Relaxed structures: RuF2Br2

In RuF2Br2, every Br atom was replaced by Cl or I. Each began in the structure of RuF2Br2, and the atoms and the lattice relaxed within its symmetry.

RuF2Br2 (Cmmm), spin-polarized, not the ground state, relaxed in r2SCAN+rVV10 (VASP):
{"group": "Cmmm", "cell": {"a": 7.13, "b": 7.495, "c": 3.67}, "sites": [["Br", "4h", 0.2388, 0, 0.5], ["F", "4i", 0, 0.2503, 0], ["Ru", "2a", 0, 0, 0]]}

RuF2Br2 (Cmmm), spin-polarized, not the ground state, relaxed in optB88-vdW (SIESTA):
{"group": "Cmmm", "cell": {"a": 7.08, "b": 7.177, "c": 3.715}, "sites": [["Br", "4j", 0, 0.2397, 0.5], ["F", "4g", 0.231, 0.5, 0], ["Ru", "2a", 0, 0, 0]]}

RuF2Cl2 (Cmmm), spin-polarized, not the ground state, relaxed in LDA (Quantum ESPRESSO):
{"group": "Cmmm", "cell": {"a": 6.685, "b": 6.883, "c": 3.458}, "sites": [["Cl", "4h", 0.2313, 0, 0.5], ["F", "4i", 0, 0.2699, 0], ["Ru", "2a", 0, 0, 0]]}

RuF2Cl2 (Cmmm), spin-polarized, not the ground state, relaxed in r2SCAN+rVV10 (VASP):
{"group": "Cmmm", "cell": {"a": 6.805, "b": 7.301, "c": 3.496}, "sites": [["Cl", "4h", 0.2327, 0, 0.5], ["F", "4i", 0, 0.2556, 0], ["Ru", "2a", 0, 0, 0]]}

RuF2I2 (Cmmm), spin-polarized, not the ground state, relaxed in r2SCAN+rVV10 (VASP) (doubtful):
{"group": "Cmmm", "cell": {"a": 7.571, "b": 7.868, "c": 3.929}, "sites": [["F", "4i", 0, 0.2405, 0], ["I", "4h", 0.2432, 0, 0.5], ["Ru", "2a", 0, 0, 0]]}

RuF2Cl2 (Cmmm), held on the lattice of RuF2Br2, spin-polarized, relaxed in rVV10 (our DFT code):
{"group": "Cmmm", "cell": {"a": 7.182, "b": 7.446, "c": 3.739}, "sites": [["Cl", "4h", 0.2176, 0, 0.5], ["F", "4i", 0, 0.2533, 0], ["Ru", "2a", 0, 0, 0]]}

RuF2Cl2 (Cmmm), held on the lattice of RuF2Br2, spin-polarized, relaxed in LDA (Quantum ESPRESSO):
{"group": "Cmmm", "cell": {"a": 6.65, "b": 6.869, "c": 3.604}, "sites": [["Cl", "4j", 0, 0.2189, 0.5], ["F", "4g", 0.2213, 0.5, 0], ["Ru", "2a", 0, 0, 0]]}

RuF2Cl2 (Cmmm), held on the lattice of RuF2Br2, spin-polarized, relaxed in r2SCAN+rVV10 (VASP):
{"group": "Cmmm", "cell": {"a": 7.131, "b": 7.494, "c": 3.67}, "sites": [["Cl", "4h", 0.2162, 0, 0.5], ["F", "4i", 0, 0.2486, 0], ["Ru", "2a", 0, 0, 0]]}
